Relaxed point defects in In3AlAs4 (P-43m)

Each is one defect in a periodic cell, named by the atoms that it adds and removes. Nearby atoms may have rearranged, and its site needn't be the most stable one. Unless it was free, the lattice is the bulk crystal's, which may come from another functional.

Mn in place of one In atom (Al6As24In17Mn, charge +4, atomic moments summing to 2.5 μB), relaxed in r2SCAN+rVV10:
48
Lattice="-5.9717 -5.9717 5.9717 -5.9717 5.9717 5.9717 -5.9717 0 -11.9433" pbc="T T T"
As -7.274 1.537 -7.487
As -10.481 -1.386 -7.397
In -8.973 -3.008 -5.958
Al -5.908 0.013 -5.997
In -8.939 2.968 -5.99
Al -11.894 -0.007 -5.937
As -7.386 -1.398 -4.584
As -10.489 1.442 -4.536
As -4.545 1.465 -4.545
As -10.649 -4.423 -4.446
As -13.228 -1.531 -4.441
Mn -11.948 -2.984 -2.974
In -14.905 -0.041 -2.96
In -8.965 -0.043 -3.01
In -2.986 0.009 -2.987
In -11.936 2.993 -2.99
In -5.993 2.982 -2.974
As -10.657 -1.522 -1.525
As -16.501 -1.386 -1.385
As -4.541 -1.426 -1.435
As -7.423 1.392 -1.437
As -13.388 1.452 -1.437
As -10.503 4.533 -1.43
In -8.967 -2.991 -0.044
Al -11.991 -0.001 -0.034
Al -5.97 0.002 -0.005
Al -0.064 0.025 0.028
In -8.941 2.973 -0.003
As -13.405 -1.378 1.431
As -7.404 -1.438 1.402
As -10.504 1.385 1.39
As -4.558 1.441 1.442
As -7.399 4.544 1.442
In -2.957 0.024 2.949
In -5.939 -2.994 2.966
In -14.961 0.036 3.021
In -8.957 -0.028 2.983
In -11.915 2.966 2.952
In -5.99 2.97 3.024
As -7.397 -4.503 4.539
As -13.348 1.438 4.534
As -10.509 -1.432 4.568
As -7.402 1.38 4.574
In -8.946 -2.99 6.006
Al -11.943 -0.001 5.985
In -8.964 2.97 5.967
As -10.478 1.389 7.407
As -7.406 4.532 7.401

Mn in place of one In atom (Al6As24In17Mn, charge +2, atomic moments summing to 2.5 μB), relaxed in r2SCAN+rVV10:
48
Lattice="-5.9717 -5.9717 5.9717 -5.9717 5.9717 5.9717 -5.9717 0 -11.9433" pbc="T T T"
In -8.914 0.036 -8.996
As -7.282 1.529 -7.482
In -8.979 -2.967 -5.971
Al -11.887 -0.001 -5.975
Al -5.925 0.021 -5.976
In -8.934 3.007 -5.974
As -7.398 -1.413 -4.572
As -10.645 -4.431 -4.45
As -13.223 -1.532 -4.465
As -10.488 1.433 -4.545
As -4.55 1.457 -4.525
Mn -11.947 -2.98 -2.973
In -14.904 -0.04 -2.967
In -8.973 -0.04 -3.002
In -2.984 -0.001 -2.989
In -11.939 2.99 -2.988
In -5.992 2.986 -2.954
As -10.66 -1.523 -1.499
As -16.489 -1.406 -1.395
As -4.54 -1.431 -1.439
As -13.39 1.439 -1.425
As -7.432 1.394 -1.43
As -10.512 4.537 -1.422
In -8.964 -3.012 -0.021
Al -11.997 0.004 0.008
Al -5.971 -0.007 -0.01
Al -0.048 0.024 0.008
In -8.944 2.975 0.011
As -7.412 -1.434 1.401
As -10.507 1.401 1.409
As -4.557 1.435 1.436
As -7.395 4.539 1.441
As -13.4 -1.402 1.462
In -5.941 -2.99 2.948
In -14.971 0.042 3.023
In -8.953 -0.021 2.983
In -11.929 2.985 2.956
In -5.976 2.986 3.014
As -7.389 -4.514 4.522
As -4.515 -1.406 4.514
As -13.35 1.436 4.534
As -10.499 -1.431 4.567
As -7.394 1.397 4.56
In -8.947 -3.011 5.986
Al -11.941 -0.007 5.982
In -8.963 2.97 5.953
As -10.474 1.389 7.399
As -7.401 4.533 7.393

Mn in place of one In atom (Al6As24In17Mn, atomic moments summing to 3.8 μB), loosely relaxed in r2SCAN+rVV10:
48
Lattice="-5.9717 -5.9717 5.9717 -5.9717 5.9717 5.9717 -5.9717 0 -11.9433" pbc="T T T"
In -8.862 0.032 -8.962
As -7.238 1.484 -7.447
In -9.035 -2.997 -5.957
Al -11.911 0.027 -5.997
In -8.875 2.974 -5.988
Al -5.986 -0.02 -5.939
As -10.484 1.451 -4.561
As -10.671 -4.484 -4.489
As -13.193 -1.47 -4.502
As -7.45 -1.444 -4.533
As -4.562 1.429 -4.518
Mn -11.946 -2.983 -2.984
In -5.997 -2.988 -2.977
In -14.853 -0.039 -3.009
In -9.03 -0.042 -2.966
In -2.983 0.004 -2.986
In -11.94 2.986 -2.985
In -5.99 2.99 -2.954
As -10.695 -1.472 -1.469
As -16.431 -1.441 -1.437
As -4.547 -1.428 -1.432
As -7.428 1.396 -1.426
As -13.399 1.452 -1.411
As -10.523 4.528 -1.397
In -9.033 -2.974 -0.029
Al -11.976 0.026 0.028
Al -5.963 0.003 0.006
In -8.949 2.973 0.012
As -7.419 -1.437 1.403
As -10.518 1.432 1.446
As -4.5 1.433 1.426
As -7.393 4.539 1.434
As -13.393 -1.395 1.475
In -5.946 -2.981 2.954
In -15.018 0.032 2.987
In -8.956 -0.01 2.986
In -5.938 2.986 2.978
As -7.374 -4.543 4.519
As -4.518 -1.393 4.5
As -13.41 1.433 4.545
As -7.391 1.432 4.524
As -10.494 -1.434 4.57
In -8.877 -2.975 5.997
Al -11.952 0.003 5.969
In -8.962 2.974 5.956
As -10.484 1.399 7.395
As -7.385 4.526 7.368
Al -11.92 -0.018 11.915

Mn in place of one In atom (Al6As24In17Mn, charge -2, atomic moments summing to 3.9 μB), loosely relaxed in r2SCAN+rVV10:
48
Lattice="-5.9717 -5.9717 5.9717 -5.9717 5.9717 5.9717 -5.9717 0 -11.9433" pbc="T T T"
In -8.907 0.041 -8.909
As -7.272 1.485 -7.473
As -10.484 -1.419 -7.389
Al -5.997 0.004 -5.972
In -8.895 2.943 -6.035
In -9.003 -3.041 -5.925
Al -11.931 -0.02 -5.944
As -10.48 1.439 -4.559
As -10.624 -4.499 -4.474
As -13.23 -1.511 -4.475
As -7.428 -1.43 -4.541
As -4.541 1.436 -4.549
Mn -11.929 -2.999 -2.989
In -5.991 -2.975 -2.988
In -9.014 -0.047 -2.951
In -2.995 0.001 -2.987
In -11.942 2.975 -2.995
As -10.639 -1.492 -1.493
As -16.456 -1.43 -1.433
As -4.557 -1.427 -1.416
As -13.39 1.432 -1.429
As -7.404 1.419 -1.439
As -10.518 4.54 -1.417
In -8.996 -2.934 -0.052
Al -17.888 0.001 0.003
Al -11.943 -0.009 -0.023
Al -5.975 0.02 0.019
In -8.954 2.981 0.001
As -13.39 -1.42 1.418
As -7.413 -1.421 1.425
As -1.433 -1.421 1.426
As -10.525 1.431 1.433
As -4.522 1.438 1.444
As -7.394 4.55 1.424
In -14.979 0.015 2.944
In -11.947 -2.969 2.985
In -5.964 -2.974 2.996
In -8.958 0.018 2.993
In -5.957 2.996 2.992
As -7.403 -4.554 4.547
As -13.4 1.431 4.526
As -10.5 -1.424 4.566
As -7.382 1.429 4.553
In -8.901 -2.952 6.022
Al -11.948 0.025 5.957
In -8.958 2.981 5.975
As -10.513 1.421 7.405
In -8.898 -0.051 8.897

Mn in place of one In atom (Al6As24In17Mn, charge -4, atomic moments summing to 3.1 μB), loosely relaxed in r2SCAN+rVV10:
48
Lattice="-5.9717 -5.9717 5.9717 -5.9717 5.9717 5.9717 -5.9717 0 -11.9433" pbc="T T T"
In -8.903 0.017 -8.915
As -10.505 -1.417 -7.389
As -7.295 1.465 -7.438
In -9.002 -3.047 -5.952
Al -11.937 -0.02 -5.958
Al -6.003 -0.008 -5.958
In -8.895 2.946 -6.008
As -10.489 1.421 -4.563
As -4.539 1.397 -4.555
As -10.645 -4.469 -4.499
As -13.198 -1.509 -4.47
As -7.453 -1.435 -4.537
In -6.01 -2.976 -2.991
In -2.984 -0.006 -2.978
In -11.941 2.951 -2.993
Mn -11.926 -2.996 -2.948
In -9.019 -0.034 -2.933
As -10.618 -1.479 -1.454
As -16.441 -1.431 -1.43
As -4.572 -1.418 -1.421
As -13.386 1.404 -1.427
As -7.386 1.43 -1.447
As -10.538 4.539 -1.414
In -9.001 -2.976 -0.05
Al -17.884 -0.004 0
Al -11.947 0.001 -0.015
Al -5.977 0.025 0.019
In -8.948 2.992 -0.018
As -13.381 -1.411 1.425
As -7.424 -1.413 1.406
As -10.527 1.45 1.433
As -4.499 1.429 1.432
As -7.386 4.552 1.426
In -15.013 0.018 2.919
In -11.906 -2.957 2.973
In -5.984 -2.952 2.993
In -8.968 0.011 2.995
In -5.934 3 2.98
As -13.407 1.407 4.517
As -7.381 1.439 4.538
As -7.393 -4.562 4.553
As -10.501 -1.409 4.599
In -8.868 -2.933 6.018
Al -11.945 0.042 5.97
In -8.966 2.996 5.965
As -10.526 1.444 7.409
As -7.393 4.544 7.388
In -8.898 -0.057 8.87

Mn in place of one In atom (Al6As24In17Mn, charge -3, atomic moments summing to 3.5 μB), relaxed in r2SCAN+rVV10:
48
Lattice="-5.9717 -5.9717 5.9717 -5.9717 5.9717 5.9717 -5.9717 0 -11.9433" pbc="T T T"
In -8.901 0.025 -8.92
As -10.486 -1.42 -7.39
As -7.301 1.46 -7.433
Al -11.929 -0.015 -5.957
Al -5.996 -0.007 -5.957
In -8.904 2.945 -6.028
In -9.018 -3.062 -5.936
As -10.485 1.426 -4.556
As -4.529 1.417 -4.553
As -10.647 -4.479 -4.478
As -13.213 -1.515 -4.49
As -7.443 -1.443 -4.545
As -13.364 4.543 -4.549
In -6.012 -2.978 -2.981
In -2.983 -0.014 -2.984
In -11.943 2.95 -2.985
Mn -11.949 -3.008 -2.945
In -9.002 -0.042 -2.943
As -10.616 -1.475 -1.468
As -16.448 -1.421 -1.435
As -4.573 -1.417 -1.422
As -13.393 1.409 -1.419
As -7.396 1.449 -1.447
As -10.526 4.55 -1.425
In -8.994 -2.956 -0.06
Al -17.886 0.011 -0.005
Al -11.942 -0.006 -0.007
Al -5.986 0.027 0.007
In -8.96 3.004 -0.002
As -13.383 -1.427 1.417
As -7.423 -1.411 1.409
As -10.527 1.449 1.441
As -4.514 1.419 1.435
As -7.376 4.543 1.43
In -14.991 0.023 2.921
In -11.911 -2.954 2.97
In -5.978 -2.946 2.993
In -8.963 0.014 2.986
In -5.936 2.987 2.995
As -7.402 -4.544 4.543
As -13.403 1.402 4.534
As -7.386 1.43 4.543
As -10.493 -1.413 4.582
In -8.897 -2.952 6.029
Al -11.939 0.025 5.97
In -8.958 2.999 5.958
As -10.521 1.452 7.409
In -8.891 -0.049 8.87

Mn in place of one In atom (Al6As24In17Mn, charge -1, atomic moments summing to 4.4 μB), loosely relaxed in r2SCAN+rVV10:
48
Lattice="-5.9717 -5.9717 5.9717 -5.9717 5.9717 5.9717 -5.9717 0 -11.9433" pbc="T T T"
In -8.908 0.021 -8.926
As -7.307 1.482 -7.46
As -10.501 -1.418 -7.404
Al -11.952 -0.009 -5.959
Al -6.005 0.007 -5.976
In -8.913 2.947 -5.999
In -8.999 -3.025 -5.947
As -10.605 -4.487 -4.482
As -13.277 -1.483 -4.496
As -7.429 -1.432 -4.542
As -10.501 1.432 -4.547
As -4.547 1.429 -4.541
Mn -11.939 -2.976 -2.981
In -5.994 -2.981 -2.984
In -14.88 -0.034 -3.021
In -9.001 -0.034 -2.953
In -2.984 0.005 -2.987
In -11.94 2.982 -2.986
In -5.979 2.989 -2.985
As -10.603 -1.477 -1.471
As -16.454 -1.429 -1.43
As -4.544 -1.429 -1.429
As -13.38 1.433 -1.424
As -7.407 1.419 -1.43
As -10.518 4.545 -1.42
In -8.999 -2.956 -0.028
Al -17.88 0.008 0.007
Al -11.932 -0.008 -0.009
Al -5.964 0.009 0.01
In -8.959 2.983 -0.002
As -13.381 -1.421 1.433
As -7.402 -1.434 1.423
As -10.518 1.435 1.438
As -4.512 1.43 1.432
As -7.396 4.541 1.43
In -5.958 -2.983 2.986
In -14.974 0.021 2.951
In -8.955 0 2.986
In -5.944 2.991 2.985
As -7.392 -4.545 4.54
As -13.399 1.429 4.539
As -7.391 1.433 4.535
As -10.508 -1.431 4.551
In -8.912 -2.956 5.997
Al -11.95 0.009 5.963
In -8.953 2.982 5.97
As -10.503 1.419 7.402
As -7.394 4.542 7.392

Mn in place of one In atom (Al6As24In17Mn, charge +1, atomic moments summing to 3.2 μB), relaxed in r2SCAN+rVV10:
48
Lattice="-5.9717 -5.9717 5.9717 -5.9717 5.9717 5.9717 -5.9717 0 -11.9433" pbc="T T T"
In -8.874 0.071 -8.986
As -10.455 -1.396 -7.446
As -7.286 1.556 -7.423
In -8.963 -2.993 -6.002
Al -11.889 -0.012 -5.992
Al -5.951 0.029 -5.95
In -8.949 2.987 -5.945
As -7.418 -1.425 -4.564
As -13.352 4.555 -4.558
As -10.644 -4.421 -4.525
As -13.222 -1.543 -4.519
As -10.508 1.418 -4.529
As -4.553 1.451 -4.51
Mn -11.925 -2.995 -2.978
In -5.977 -2.982 -2.991
In -14.861 -0.083 -2.989
In -9.018 -0.082 -2.982
In -2.984 -0.004 -2.99
In -11.942 2.996 -2.985
In -6.011 2.989 -2.954
As -10.676 -1.524 -1.437
As -16.47 -1.43 -1.415
As -4.536 -1.436 -1.428
As -13.372 1.418 -1.439
As -7.449 1.381 -1.438
As -10.528 4.56 -1.419
In -8.976 -2.988 0.01
Al -11.988 0 0.036
Al -5.97 -0.005 -0.007
In -8.96 2.977 -0.006
As -7.401 -1.426 1.422
As -10.519 1.421 1.428
As -4.534 1.436 1.418
As -7.402 4.53 1.43
As -13.424 -1.394 1.48
In -5.926 -2.982 2.95
In -8.957 -0.005 2.988
In -15.006 0.076 3.002
In -5.962 2.979 2.991
As -7.381 -4.526 4.504
As -10.512 -1.429 4.555
As -13.38 1.442 4.55
As -7.389 1.409 4.556
Al -5.98 -5.95 5.942
In -8.932 -2.999 5.955
Al -11.945 -0.002 5.981
In -8.952 2.976 5.974
As -10.46 1.38 7.41
